Relaxed surfaces of CsMo30P24Sb12 (Pmm2)

Miller indices refer to the conventional cell with roughly a = 9.7 Å, b = 23.6 Å, c = 5.6 Å. A slab's termination, or an adsorbate's site, needn't be the most stable one. Unless it was free, the lattice is the bulk crystal's, which may come from another functional.

A (010) slab (2 Cs, 60 Mo, 48 P and 24 Sb atoms), relaxed in r2SCAN+rVV10:
134
Lattice="9.7069 0 0 0 11.2134 0 0 0 39.9104" pbc="T T F"
Cs 0 11.209 8.366
Sb 4.853 0.934 11.545
Sb 0 3.739 11.548
Sb 3.239 3.745 11.54
Sb 6.468 3.745 11.54
Sb 1.621 6.535 11.539
Sb 4.853 6.541 11.537
Sb 8.086 6.535 11.539
Sb 3.236 9.342 11.544
Sb 6.471 9.342 11.544
Sb 1.634 0.944 11.591
Sb 8.073 0.944 11.591
Sb 0 9.327 11.59
Mo 1.622 2.814 13.635
Mo 4.853 2.806 13.631
Mo 8.085 2.814 13.635
Mo 0 5.604 13.63
Mo 3.237 5.607 13.631
Mo 6.47 5.607 13.631
Mo 1.624 8.401 13.633
Mo 4.853 8.409 13.629
Mo 8.083 8.401 13.633
Mo 0 11.212 13.639
Mo 3.243 11.209 13.633
Mo 6.464 11.209 13.633
P 1.621 0.937 15.174
P 4.853 0.939 15.174
P 8.086 0.937 15.174
P 0 3.739 15.175
P 3.239 3.741 15.174
P 6.467 3.741 15.174
P 1.618 6.536 15.174
P 4.853 6.542 15.173
P 8.089 6.536 15.174
P 0 9.338 15.174
P 3.237 9.341 15.174
P 6.47 9.341 15.174
Mo 0 -0.001 16.785
Mo 3.237 -0.001 16.785
Mo 6.47 -0.001 16.785
Mo 1.619 2.806 16.786
Mo 4.853 2.805 16.787
Mo 8.088 2.806 16.786
Mo 0 5.606 16.788
Mo 3.237 5.607 16.788
Mo 6.47 5.607 16.788
Mo 1.618 8.405 16.786
Mo 4.853 8.407 16.787
Mo 8.088 8.405 16.786
P 1.617 0.934 18.361
P 4.853 0.934 18.363
P 8.089 0.934 18.361
P 0 3.738 18.366
P 3.235 3.738 18.367
P 6.472 3.738 18.367
P 1.618 6.54 18.369
P 4.853 6.541 18.369
P 8.089 6.54 18.369
P 0 9.343 18.363
P 3.235 9.343 18.365
P 6.472 9.343 18.365
Mo 0 0 19.954
Mo 3.235 0 19.954
Mo 6.472 0 19.954
Mo 1.617 2.803 19.955
Mo 4.853 2.803 19.955
Mo 8.09 2.803 19.955
Mo 0 5.606 19.957
Mo 3.235 5.607 19.957
Mo 6.472 5.607 19.957
Mo 1.617 8.41 19.955
Mo 4.853 8.41 19.956
Mo 8.09 8.41 19.955
P 1.618 0.933 21.542
P 4.853 0.934 21.541
P 8.089 0.933 21.542
P 0 3.737 21.547
P 3.235 3.737 21.545
P 6.472 3.737 21.545
P 1.617 6.541 21.549
P 4.853 6.541 21.547
P 8.089 6.541 21.549
P 0 9.344 21.545
P 3.235 9.345 21.544
P 6.472 9.345 21.544
Mo 0 -0.001 23.123
Mo 3.237 0 23.122
Mo 6.47 0 23.122
Mo 1.618 2.799 23.124
Mo 4.853 2.8 23.123
Mo 8.088 2.799 23.124
Mo 0 5.606 23.126
Mo 3.237 5.606 23.125
Mo 6.47 5.606 23.125
Mo 1.619 8.412 23.124
Mo 4.853 8.412 23.123
Mo 8.088 8.412 23.124
P 1.618 0.929 24.736
P 4.853 0.935 24.737
P 8.089 0.929 24.736
P 0 3.731 24.736
P 3.237 3.734 24.736
P 6.47 3.734 24.736
P 1.621 6.544 24.736
P 4.853 6.546 24.736
P 8.086 6.544 24.736
P 0 9.346 24.735
P 3.239 9.348 24.736
P 6.467 9.348 24.736
Mo 3.237 0.001 26.279
Mo 6.47 0.001 26.279
Mo 1.624 2.794 26.277
Mo 4.853 2.802 26.282
Mo 8.083 2.794 26.277
Mo 0 5.605 26.271
Mo 3.243 5.602 26.277
Mo 6.464 5.602 26.277
Mo 1.622 8.421 26.276
Mo 4.853 8.413 26.28
Mo 8.085 8.421 26.276
Mo 0 11.211 26.28
Sb 0 3.72 28.32
Sb 1.634 6.55 28.319
Sb 8.073 6.55 28.319
Sb 1.621 0.929 28.372
Sb 4.853 0.935 28.374
Sb 8.086 0.929 28.372
Sb 3.236 3.735 28.367
Sb 6.471 3.735 28.367
Sb 4.853 6.541 28.366
Sb 0 9.346 28.363
Sb 3.239 9.351 28.37
Sb 6.468 9.351 28.37
Cs 0 5.602 31.544

A (010) slab (1 Cs, 30 Mo, 24 P and 12 Sb atoms), relaxed in r2SCAN+rVV10 with the first 42 atoms held:
67
Lattice="5.6067 0 0 0 9.7069 0 0 0 36.5666" pbc="T T F"
Mo 0.003 0 13.636
Mo 2.802 1.625 13.635
Mo 0.002 3.243 13.633
Mo 2.801 4.853 13.628
Mo 0.002 6.464 13.633
Mo 2.802 8.082 13.635
P 1.872 0 15.176
P 4.674 1.62 15.176
P 1.869 3.239 15.176
P 4.669 4.853 15.176
P 1.869 6.467 15.176
P 4.674 8.086 15.176
Mo 0.001 0 16.787
Mo 2.804 1.619 16.787
Mo 0 3.237 16.788
Mo 2.803 4.853 16.788
Mo 0 6.47 16.788
Mo 2.804 8.088 16.787
P 1.869 0 18.365
P 4.672 1.617 18.366
P 1.869 3.235 18.368
P 4.672 4.853 18.368
P 1.869 6.472 18.368
P 4.672 8.089 18.366
Mo 0 0 19.955
Mo 2.804 1.617 19.955
Mo 0 3.235 19.955
Mo 2.804 4.853 19.955
Mo 0 6.472 19.955
Mo 2.804 8.09 19.955
P 1.869 0 21.545
P 4.672 1.617 21.544
P 1.869 3.235 21.543
P 4.672 4.853 21.542
P 1.869 6.472 21.543
P 4.672 8.089 21.544
Mo 0.001 0 23.124
Mo 2.804 1.619 23.124
Mo 0 3.237 23.123
Mo 2.803 4.853 23.122
Mo 0 6.47 23.123
Mo 2.804 8.088 23.124
Cs 5.594 0 8.506
Sb 4.672 4.853 11.547
Sb 1.894 0 11.602
Sb 4.664 1.643 11.601
Sb 1.863 3.24 11.551
Sb 1.863 6.467 11.551
Sb 4.664 8.064 11.601
P 1.87 0 24.739
P 4.673 1.618 24.738
P 1.869 3.236 24.738
P 4.671 4.853 24.738
P 1.869 6.471 24.738
P 4.673 8.088 24.738
Mo 0 0 26.277
Mo 2.804 1.618 26.277
Mo 0 3.236 26.277
Mo 2.803 4.853 26.278
Mo 0 6.471 26.277
Mo 2.804 8.089 26.277
Sb 1.869 0 28.381
Sb 4.673 1.617 28.381
Sb 1.869 3.235 28.381
Sb 4.671 4.853 28.381
Sb 1.869 6.471 28.381
Sb 4.673 8.089 28.381

A (012) slab (4 Cs, 120 Mo, 96 P and 48 Sb atoms), relaxed in r2SCAN+rVV10 with the first 110 atoms held:
268
Lattice="9.7069 0 0 0 47.3936 0 0 0 27.4078" pbc="T T F"
Cs 0 11.021 11.492
P 1.617 21.235 11.785
P 4.853 21.237 11.785
P 8.089 21.235 11.785
P 0 44.931 11.785
P 3.235 44.933 11.784
P 6.472 44.933 11.784
Mo 4.853 40.117 12.15
P 0 0.694 12.161
P 3.235 0.692 12.16
P 6.472 0.692 12.16
Mo 0 16.427 12.155
Mo 3.243 16.424 12.154
Mo 6.464 16.424 12.154
P 1.617 24.39 12.161
P 4.853 24.388 12.16
P 8.089 24.39 12.161
Mo 1.625 40.123 12.151
Mo 8.082 40.123 12.151
P 0 3.861 12.541
P 3.239 3.861 12.538
P 6.467 3.861 12.538
Mo 0 19.556 12.526
Mo 3.237 19.557 12.526
Mo 6.47 19.557 12.526
P 1.62 27.558 12.54
P 4.853 27.559 12.534
P 8.086 27.558 12.54
Mo 1.619 43.252 12.526
Mo 4.853 43.254 12.525
Mo 8.088 43.252 12.526
Mo 0 22.702 12.901
Mo 3.235 22.702 12.901
Mo 6.472 22.702 12.901
Mo 1.617 46.399 12.901
Mo 4.853 46.399 12.901
Mo 8.09 46.399 12.901
Sb 0 7.435 12.976
Sb 3.239 7.474 12.965
Sb 6.467 7.474 12.965
Sb 1.632 31.135 12.961
Sb 8.075 31.135 12.961
Sb 4.853 31.175 12.969
Mo 4.853 2.15 13.275
Mo 1.619 2.151 13.276
Mo 8.088 2.151 13.276
Mo 0 25.848 13.276
Mo 3.237 25.847 13.275
Mo 6.47 25.847 13.275
Mo 1.625 5.282 13.646
Mo 4.853 5.288 13.647
Mo 8.082 5.282 13.646
Mo 3.243 28.979 13.65
Mo 6.464 28.979 13.65
Mo 0 28.976 13.651
Sb 3.239 14.123 13.757
Sb 6.467 14.123 13.757
Sb 0 14.159 13.777
Sb 4.853 37.815 13.76
Sb 1.632 37.855 13.761
Sb 8.075 37.855 13.761
P 0 17.735 14.194
P 3.239 17.735 14.191
P 6.467 17.735 14.191
P 1.62 41.432 14.193
P 4.853 41.432 14.187
P 8.086 41.432 14.193
Cs 0 34.386 14.276
P 0 20.902 14.568
P 3.235 20.904 14.568
P 6.472 20.904 14.568
P 1.617 44.6 14.568
P 4.853 44.602 14.568
P 8.089 44.6 14.568
P 1.617 0.362 14.944
P 4.853 0.36 14.944
P 8.089 0.362 14.944
Mo 1.625 16.094 14.934
Mo 4.853 16.088 14.933
Mo 8.082 16.094 14.934
P 0 24.059 14.944
P 3.235 24.057 14.944
P 6.472 24.057 14.944
Mo 0 39.792 14.939
Mo 3.243 39.789 14.938
Mo 6.464 39.789 14.938
P 1.62 3.53 15.324
P 4.853 3.53 15.318
P 8.086 3.53 15.324
Mo 1.619 19.224 15.31
Mo 4.853 19.226 15.309
Mo 8.088 19.224 15.31
P 0 27.226 15.325
P 3.239 27.226 15.321
P 6.467 27.226 15.321
Mo 0 42.921 15.31
Mo 3.237 42.922 15.309
Mo 6.47 42.922 15.309
Sb 1.632 7.107 15.744
Sb 8.075 7.107 15.744
Mo 1.617 22.37 15.684
Mo 4.853 22.37 15.684
Mo 8.09 22.37 15.684
Sb 3.239 30.839 15.749
Sb 6.467 30.839 15.749
Mo 0 46.067 15.684
Mo 3.235 46.067 15.684
Mo 6.472 46.067 15.684
Sb 4.853 7.146 15.753
Sb 0 30.8 15.759
Sb 0 14.956 8.238
Sb 3.238 14.953 8.238
Sb 6.468 14.953 8.238
Sb 4.853 38.635 8.248
Sb 1.621 38.669 8.218
Sb 8.086 38.669 8.218
P 0 18.418 8.637
P 3.238 18.415 8.636
P 6.468 18.415 8.636
P 1.618 42.115 8.639
P 4.853 42.104 8.633
P 8.089 42.115 8.639
Cs 0 34.983 8.675
P 0 21.56 8.978
P 3.235 21.562 8.977
P 6.472 21.562 8.977
P 1.618 45.255 8.978
P 4.853 45.252 8.977
P 8.089 45.255 8.978
P 1.618 1.024 9.344
P 4.853 1.027 9.348
P 8.089 1.024 9.344
P 0 24.726 9.343
P 3.235 24.724 9.344
P 6.471 24.724 9.344
Mo 1.618 16.847 9.49
Mo 4.853 16.84 9.495
Mo 8.089 16.847 9.49
Mo 0 40.537 9.494
Mo 3.235 40.532 9.49
Mo 6.472 40.532 9.49
P 1.62 4.175 9.726
P 4.853 4.184 9.722
P 8.087 4.175 9.726
P 0 27.874 9.724
P 3.238 27.879 9.722
P 6.469 27.879 9.722
Mo 1.619 19.895 9.832
Mo 4.853 19.896 9.831
Mo 8.088 19.895 9.832
Mo 0 43.587 9.835
Mo 3.239 43.589 9.833
Mo 6.468 43.589 9.833
Sb 1.626 7.662 10.205
Sb 8.081 7.662 10.205
Mo 1.617 23.026 10.178
Mo 4.853 23.025 10.177
Mo 8.09 23.026 10.178
Sb 0 31.341 10.15
Sb 3.233 31.399 10.245
Sb 6.474 31.399 10.245
Mo 0 46.72 10.179
Mo 3.237 46.72 10.177
Mo 6.47 46.72 10.177
Sb 4.853 7.705 10.263
Mo 0 2.455 10.556
Mo 3.238 2.456 10.555
Mo 6.469 2.456 10.555
Mo 1.62 26.155 10.554
Mo 4.853 26.154 10.556
Mo 8.087 26.155 10.554
Mo 0 5.524 10.913
Mo 3.239 5.531 10.914
Mo 6.468 5.531 10.914
Sb 1.633 14.44 10.871
Sb 4.853 14.395 10.865
Sb 8.074 14.44 10.871
Mo 1.622 29.228 10.911
Mo 4.853 29.237 10.914
Mo 8.085 29.228 10.911
Sb 0 38.141 10.907
Sb 3.233 38.091 10.86
Sb 6.474 38.091 10.86
P 1.62 18.078 11.499
P 4.853 18.081 11.496
P 8.086 18.078 11.499
P 0 41.771 11.504
P 3.242 41.774 11.496
P 6.465 41.774 11.496
Mo 0 1.819 16.056
Mo 3.238 1.831 16.087
Mo 6.469 1.831 16.087
Mo 1.619 25.524 16.082
Mo 4.853 25.522 16.081
Mo 8.087 25.524 16.082
Mo 0 4.923 16.437
Mo 3.261 4.982 16.419
Mo 6.446 4.982 16.419
Mo 4.853 28.685 16.443
Mo 1.625 28.68 16.454
Mo 8.082 28.68 16.454
Sb 3.091 37.213 16.634
Sb 6.615 37.213 16.634
Sb 4.853 13.548 16.689
Sb 1.613 13.549 16.816
Sb 8.094 13.549 16.816
P 0 41.117 17.005
P 1.62 17.38 17.084
P 4.853 17.374 17.075
P 8.087 17.38 17.084
Mo 4.853 39.308 17.087
P 3.212 40.999 17.09
P 6.495 40.999 17.09
Mo 0 15.728 17.182
Mo 3.23 15.714 17.172
Mo 6.476 15.714 17.172
Mo 1.51 39.366 17.204
Mo 8.197 39.366 17.204
P 1.62 20.569 17.384
P 4.853 20.569 17.383
P 8.087 20.569 17.384
P 0 44.255 17.407
P 3.249 44.251 17.377
P 6.458 44.251 17.377
P 0 0.036 17.788
P 3.254 0.043 17.766
P 6.452 0.043 17.766
Mo 0 18.9 17.804
Mo 3.238 18.898 17.806
Mo 6.469 18.898 17.806
P 1.619 23.725 17.768
P 4.853 23.723 17.769
P 8.088 23.725 17.768
Mo 4.853 42.55 17.792
Mo 1.632 42.589 17.817
Mo 8.075 42.589 17.817
Cs 0 9.94 17.887
Sb 0 37.248 17.964
P 0 3.158 18.114
P 3.208 3.28 18.228
P 6.499 3.28 18.228
Mo 0 22.071 18.197
Mo 3.236 22.071 18.2
Mo 6.471 22.071 18.2
P 1.618 26.909 18.239
P 4.853 26.913 18.224
P 8.088 26.909 18.239
Mo 1.63 45.77 18.186
Mo 4.853 45.765 18.204
Mo 8.077 45.77 18.186
Mo 1.637 1.554 18.585
Mo 4.853 1.611 18.57
Mo 8.07 1.554 18.585
Mo 4.853 4.916 18.648
Mo 0 25.255 18.568
Mo 3.237 25.255 18.568
Mo 6.47 25.255 18.568
Mo 1.493 4.825 18.745
Mo 8.214 4.825 18.745
Sb 3.087 7.035 18.704
Sb 6.62 7.035 18.704
Mo 0 28.497 18.714
Mo 3.235 28.501 18.709
Mo 6.472 28.501 18.709
Sb 1.616 30.719 18.792
Sb 4.853 30.722 18.774
Sb 8.091 30.719 18.792
Sb 0 6.582 20.147

A (111) slab (3 Cs, 90 Mo, 72 P and 36 Sb atoms), relaxed in r2SCAN+rVV10 with the first 77 atoms held:
201
Lattice="11.2097 0 0 2.8043 24.0261 0 0 0 30.4571" pbc="T T F"
P 7.471 20.18 12.742
P 13.076 20.183 12.743
Mo 5.6 4.226 12.757
Mo 11.207 4.235 12.755
Sb 4.657 13.203 12.945
Sb 10.277 13.166 12.946
Mo 5.603 21.737 13.064
Mo 11.206 21.737 13.063
Sb 7.483 6.246 13.176
Sb 1.863 6.282 13.175
Mo 2.792 15.219 13.368
Mo 8.411 15.219 13.373
P 7.471 23.294 13.385
P 13.076 23.291 13.384
Mo 2.797 0.814 13.703
Mo 8.404 0.813 13.704
P 4.664 16.729 13.683
P 10.276 16.729 13.684
Cs 5.609 9.563 13.842
P 4.665 2.391 14.032
P 10.273 2.392 14.026
Mo 2.798 18.308 14.007
Mo 8.405 18.307 14.009
Mo 2.793 3.902 14.335
Mo 8.409 3.901 14.346
P 4.668 19.854 14.327
P 10.272 19.855 14.327
Sb 1.863 12.84 14.528
Sb 7.483 12.873 14.544
Mo 2.8 21.41 14.649
Mo 8.403 21.41 14.648
Sb 4.66 5.916 14.767
Sb 10.271 5.958 14.765
Mo 5.6 14.894 14.958
Mo 11.207 14.887 14.953
P 4.668 22.966 14.969
P 10.272 22.965 14.969
Mo 5.601 0.487 15.289
Mo 11.204 0.486 15.287
P 7.471 16.401 15.27
P 13.071 16.403 15.265
P 1.86 2.064 15.614
P 7.472 2.064 15.615
Mo 5.601 17.98 15.593
Mo 11.206 17.981 15.593
Mo 5.607 3.574 15.927
Mo 11.198 3.576 15.923
P 7.469 19.527 15.912
P 13.075 19.528 15.912
Sb 4.66 12.547 16.135
Sb 10.271 12.508 16.117
Mo 5.601 21.083 16.233
Mo 11.206 21.083 16.233
Sb 1.853 5.594 16.332
Sb 7.473 5.628 16.348
Mo 2.793 14.567 16.536
Mo 8.409 14.563 16.546
P 7.469 22.639 16.554
P 13.075 22.638 16.554
P 10.273 16.076 16.849
Mo 2.797 0.16 16.874
Mo 8.402 0.158 16.873
P 4.665 16.075 16.855
P 4.666 1.737 17.202
P 10.267 1.738 17.197
Mo 2.797 17.653 17.178
Mo 8.404 17.654 17.179
Mo 2.796 3.245 17.512
Mo 8.403 3.254 17.51
P 4.666 19.199 17.497
P 10.271 19.202 17.497
Sb 1.853 12.222 17.7
Sb 7.473 12.185 17.701
Mo 2.799 20.756 17.819
Mo 8.402 20.756 17.818
Sb 4.679 5.264 17.931
Sb 10.268 5.301 17.93
Sb 7.249 14.203 7.984
Sb 12.867 14.216 7.976
Sb 3.696 4.987 8.219
Sb 9.296 4.992 8.229
P 2.028 0.143 8.541
P 7.627 0.139 8.543
P 2.132 17.994 8.644
P 7.715 17.984 8.659
Mo 2.974 22.772 8.671
Mo 8.572 22.77 8.671
Mo 6.005 16.333 9.031
Mo 11.626 16.351 9.027
P 1.935 3.394 9.171
P 7.544 3.389 9.169
Mo 0.202 1.711 9.254
Mo 5.803 1.71 9.256
Sb 1.804 6.736 9.495
Sb 7.412 6.75 9.513
Sb 4.63 13.93 9.488
Sb 10.23 13.976 9.472
Mo 5.74 19.184 9.464
Mo 11.355 19.183 9.466
P 7.491 20.829 9.467
P 13.101 20.83 9.463
Mo 5.712 4.689 9.904
Mo 11.312 4.692 9.914
Mo 5.595 22.389 9.981
Mo 11.204 22.389 9.981
Mo 2.665 15.972 10.133
Mo 8.264 15.97 10.135
Cs 11.146 10.249 10.286
P 7.432 23.941 10.268
P 13.037 23.942 10.265
Mo 2.755 1.441 10.541
Mo 8.359 1.439 10.541
P 4.59 17.421 10.556
P 10.195 17.419 10.553
P 4.615 2.92 10.929
P 10.221 2.915 10.929
Mo 2.767 18.963 10.866
Mo 8.373 18.961 10.868
Mo 2.85 4.578 11.143
Mo 8.456 4.569 11.143
P 4.642 20.489 11.143
P 10.248 20.489 11.14
Sb 7.449 13.543 11.207
Sb 1.856 13.561 11.22
Sb 4.663 6.66 11.459
Sb 10.257 6.656 11.496
Mo 2.78 22.061 11.504
Mo 8.385 22.06 11.506
Mo 5.605 15.537 11.743
Mo 11.208 15.536 11.749
P 4.67 23.596 11.825
P 10.275 23.595 11.826
P 7.459 17.041 12.131
P 13.06 17.047 12.125
Mo 5.62 1.126 12.168
Mo 11.226 1.125 12.166
P 1.866 2.742 12.434
P 7.474 2.737 12.442
Mo 5.596 18.636 12.438
Mo 11.198 18.639 12.437
Mo 5.617 14.224 18.135
Mo 11.214 14.228 18.144
P 4.682 22.308 18.14
P 10.243 22.309 18.124
P 1.859 15.761 18.409
P 7.467 15.762 18.406
Mo 2.835 23.852 18.408
Mo 8.37 23.871 18.468
P 7.425 1.386 18.69
Mo 5.595 17.346 18.734
Mo 11.198 17.349 18.731
P 1.877 1.457 18.754
Cs 2.493 8.41 19.044
P 7.459 18.912 19.045
P 13.059 18.92 19.044
Mo 11.217 2.903 19.087
Mo 5.579 2.931 19.169
Mo 5.604 20.449 19.389
Mo 11.197 20.448 19.378
Sb 4.664 11.893 19.591
Sb 10.316 11.888 19.624
P 7.433 22.015 19.726
P 13.048 22.018 19.716
Sb 7.526 4.941 19.793
Mo 2.665 13.973 19.793
Mo 8.274 13.966 19.772
P 4.591 15.488 19.991
P 10.192 15.497 19.996
Mo 5.559 23.547 20.017
Mo 11.156 23.508 19.976
P 10.299 0.958 20.282
Mo 2.772 17.065 20.296
Mo 8.368 17.058 20.306
P 4.584 1.067 20.438
Mo 8.517 2.443 20.523
Mo 2.751 2.623 20.621
Sb 1.191 4.956 20.626
P 10.262 18.561 20.643
P 4.671 18.561 20.652
Mo 2.863 20.166 20.839
Mo 8.442 20.154 20.841
Mo 6.112 13.926 20.935
Mo 11.721 13.985 20.973
Sb 4.347 4.87 21.143
Sb 7.279 11.533 21.101
Sb 1.627 11.603 21.262
P 4.735 21.704 21.417
P 10.314 21.653 21.417
Mo 8.529 23.244 21.423
Mo 2.924 23.219 21.46
Mo 5.925 2.682 21.589
Mo 11.052 2.807 21.581
Mo 11.393 16.76 21.65
Mo 5.767 16.739 21.658
P 7.482 0.797 21.93
P 1.545 1.082 21.927
P 2.173 15.392 22.017
P 7.743 15.354 21.993
P 7.197 18.58 22.034
P 12.801 18.613 22.015
Sb 8.485 4.238 22.498

A (001) slab (2 Cs, 60 Mo, 48 P and 24 Sb atoms), relaxed in r2SCAN+rVV10 with the first 67 atoms held:
134
Lattice="9.7069 0 0 0 23.5304 0 0 0 25.7285" pbc="T T F"
P 0 1.59 10.997
P 3.235 1.588 10.997
P 6.472 1.588 10.997
P 0 4.779 11
P 3.239 4.779 10.997
P 6.467 4.779 10.997
Sb 0 8.38 11.009
Sb 3.239 8.417 10.994
Sb 6.467 8.417 10.994
Sb 3.239 15.113 10.994
Sb 6.467 15.113 10.994
Sb 0 15.151 11.009
P 0 18.751 11
P 3.239 18.751 10.997
P 6.467 18.751 10.997
P 0 21.941 10.997
P 3.235 21.943 10.997
P 6.472 21.943 10.997
Mo 1.617 0 11.932
Mo 4.853 0 11.932
Mo 8.09 0 11.932
Mo 1.619 3.168 11.932
Mo 4.853 3.167 11.931
Mo 8.088 3.168 11.932
Mo 1.625 6.321 11.93
Mo 4.853 6.327 11.929
Mo 8.082 6.321 11.93
Mo 1.625 17.21 11.93
Mo 4.853 17.204 11.929
Mo 8.082 17.21 11.93
Mo 1.619 20.362 11.932
Mo 4.853 20.363 11.931
Mo 8.088 20.362 11.932
P 1.617 1.589 13.8
P 4.853 1.587 13.8
P 8.089 1.589 13.8
P 1.62 4.779 13.802
P 4.853 4.779 13.797
P 8.086 4.779 13.802
Sb 1.632 8.381 13.797
Sb 4.853 8.421 13.801
Sb 8.075 8.381 13.797
Sb 1.632 15.149 13.797
Sb 4.853 15.109 13.801
Sb 8.075 15.149 13.797
P 1.62 18.751 13.802
P 4.853 18.751 13.797
P 8.086 18.751 13.802
P 1.617 21.941 13.8
P 4.853 21.944 13.8
P 8.089 21.941 13.8
Mo 0 0 14.735
Mo 3.235 0 14.735
Mo 6.472 0 14.735
Mo 0 3.168 14.736
Mo 3.237 3.167 14.735
Mo 6.47 3.167 14.735
Mo 0 6.319 14.737
Mo 3.243 6.322 14.736
Mo 6.464 6.322 14.736
Cs 0 11.765 14.718
Mo 0 17.211 14.737
Mo 3.243 17.209 14.736
Mo 6.464 17.209 14.736
Mo 0 20.362 14.736
Mo 3.237 20.363 14.735
Mo 6.47 20.363 14.735
P 1.618 1.586 8.16
P 4.853 1.588 8.161
P 8.089 1.586 8.16
P 1.62 4.758 8.169
P 4.853 4.764 8.163
P 8.087 4.758 8.169
Sb 1.627 8.268 8.216
Sb 8.079 8.268 8.216
Sb 1.627 15.262 8.216
Sb 8.079 15.262 8.216
P 1.62 18.772 8.169
P 4.853 18.766 8.163
P 8.087 18.772 8.169
P 1.618 21.945 8.16
P 4.853 21.942 8.161
P 8.089 21.945 8.16
Sb 4.853 8.328 8.286
Sb 4.853 15.202 8.286
Cs 0 11.765 8.963
Mo 0 0 9.19
Mo 3.236 0 9.188
Mo 6.471 0 9.188
Mo 0 3.149 9.194
Mo 3.238 3.149 9.193
Mo 6.469 3.149 9.193
Mo 0 6.241 9.187
Mo 3.241 6.247 9.188
Mo 6.466 6.247 9.188
Mo 0 17.29 9.187
Mo 3.241 17.283 9.188
Mo 6.466 17.283 9.188
Mo 0 20.381 9.194
Mo 3.238 20.382 9.193
Mo 6.469 20.382 9.193
P 3.25 1.604 16.63
P 6.457 1.604 16.63
P 0 4.756 16.63
P 0 18.775 16.63
P 3.25 21.926 16.63
P 6.457 21.926 16.63
P 0 1.597 16.659
P 3.212 4.866 16.729
P 6.495 4.866 16.729
Sb 3.091 8.677 16.734
Sb 6.616 8.677 16.734
Sb 3.091 14.853 16.734
Sb 6.616 14.853 16.734
P 3.212 18.665 16.729
P 6.495 18.665 16.729
P 0 21.933 16.659
Mo 4.853 6.546 16.928
Mo 4.853 16.984 16.928
Mo 1.508 6.474 17.039
Mo 8.199 6.474 17.039
Mo 1.508 17.057 17.039
Mo 8.199 17.057 17.039
Mo 4.853 3.244 17.246
Mo 4.853 20.287 17.246
Mo 1.63 0 17.253
Mo 4.853 0 17.267
Mo 8.076 0 17.253
Mo 1.633 3.2 17.267
Mo 8.074 3.2 17.267
Mo 1.633 20.33 17.267
Mo 8.074 20.33 17.267
Sb 0 8.48 18.054
Sb 0 15.05 18.054
